Relaxed point defects in YIr3 (Pbcm)

Each is one defect in a periodic cell, named by the atoms that it adds and removes. Nearby atoms may have rearranged, and its site needn't be the most stable one. Unless it was free, the lattice is the bulk crystal's, which may come from another functional.

One Ir vacancy (Ir71Y24), relaxed in r2SCAN:
95
Lattice="5.2958 -9.1138 0 0 -18.2276 0 0 -36.4552 -17.4117" pbc="T T T"
Ir 4.009 -56.937 -17.39
Ir 3.969 -47.829 -17.366
Ir 1.259 -43.34 -17.377
Y 3.974 -53.931 -16.702
Y 1.322 -49.387 -16.696
Y 3.979 -44.805 -16.694
Y 1.311 -40.252 -16.661
Ir 2.666 -51.661 -15.318
Ir 2.673 -42.538 -15.272
Ir 1.335 -35.731 -15.311
Ir 3.985 -49.398 -15.166
Ir 0.055 -47.091 -15.188
Ir 2.624 -47.08 -15.211
Ir 1.34 -44.868 -15.185
Ir 4 -40.288 -15.232
Ir 2.661 -38.005 -15.158
Ir 0.023 -42.54 -15.101
Ir 0.022 -37.994 -15.125
Ir 0.038 -33.45 -15.066
Ir 3.782 -51.007 -13.059
Ir 3.87 -47.843 -13.059
Y 3.948 -44.896 -13.059
Ir 1.486 -43.317 -13.059
Ir 3.854 -41.77 -13.059
Y 1.246 -40.217 -13.059
Ir 4.028 -38.813 -13.059
Ir 1.389 -37.035 -13.059
Y 4.256 -35.85 -13.059
Ir 1.587 -34.333 -13.059
Y 1.309 -31.069 -13.059
Ir 0.038 -33.45 -11.052
Ir 0.022 -37.994 -10.993
Ir 2.661 -38.005 -10.96
Ir 3.985 -31.171 -10.952
Ir 0.023 -24.313 -11.016
Ir 4 -40.288 -10.886
Ir 0.055 -28.863 -10.93
Ir 2.624 -28.853 -10.906
Ir 1.34 -26.64 -10.933
Ir 2.673 -42.538 -10.846
Ir 1.335 -35.731 -10.807
Ir 2.666 -33.433 -10.8
Y 1.311 -40.252 -9.456
Y 3.974 -35.703 -9.416
Y 1.322 -31.16 -9.421
Y 3.979 -26.578 -9.424
Ir 3.969 -29.602 -8.751
Ir 4.009 -38.709 -8.727
Ir 1.228 -34.146 -8.681
Ir 1.259 -25.112 -8.741
Y 3.974 -41.757 -7.993
Y 3.977 -32.646 -7.999
Y 1.291 -28.092 -7.955
Y 1.292 -18.985 -7.995
Ir 2.66 -34.922 -6.607
Ir 2.609 -30.363 -6.598
Ir 2.651 -25.801 -6.575
Ir 1.3 -23.514 -6.603
Ir 2.597 -21.247 -6.612
Ir 3.962 -37.193 -6.494
Ir 1.303 -32.633 -6.475
Ir 3.96 -28.076 -6.546
Ir 5.258 -39.477 -6.396
Ir 5.263 -30.365 -6.404
Ir 0.011 -25.81 -6.378
Ir 5.294 -25.814 -6.376
Y 4.078 -32.607 -4.353
Ir 3.742 -29.549 -4.353
Y 1.142 -28.049 -4.353
Ir 3.755 -26.604 -4.353
Ir 1.538 -24.908 -4.353
Y 4.148 -23.53 -4.353
Ir 1.496 -22.101 -4.353
Ir 3.701 -20.509 -4.353
Y 1.166 -18.982 -4.353
Ir 3.779 -17.427 -4.353
Ir 1.533 -15.952 -4.353
Ir 1.485 -12.838 -4.353
Ir 5.263 -30.365 -2.302
Ir 5.294 -25.814 -2.33
Ir 5.258 -21.249 -2.31
Ir 0.011 -7.583 -2.327
Ir 3.96 -28.076 -2.16
Ir 3.962 -18.965 -2.212
Ir 1.303 -14.405 -2.231
Ir 2.651 -25.801 -2.131
Ir 1.3 -23.514 -2.103
Ir 2.597 -21.247 -2.094
Ir 2.66 -16.695 -2.098
Ir 2.609 -12.135 -2.107
Y 1.291 -9.864 -0.751
Y 3.974 -23.53 -0.713
Y 1.292 -18.985 -0.711
Y 3.977 -14.418 -0.706
Ir 1.228 -15.918 -0.025
